Relaxed surfaces of SbAs (R-3m)

Miller indices refer to the conventional cell with roughly a = 4.0 Å, c = 24.9 Å. A slab's termination, or an adsorbate's site, needn't be the most stable one. Unless it was free, the lattice is the bulk crystal's, which may come from another functional.

A (0001) slab (4 As and 4 Sb atoms), relaxed in r2SCAN+D4:
8
Lattice="3.9221 0 0 -1.961 3.3966 0 0 0 27.9538" pbc="T T F"
Sb 0 0 7.113
As 1.961 1.132 8.562
As 0 2.264 10.919
Sb 0 0 12.364
Sb 0 2.264 15.59
As 0 0 17.035
As 1.961 1.132 19.392
Sb 0 2.264 20.841
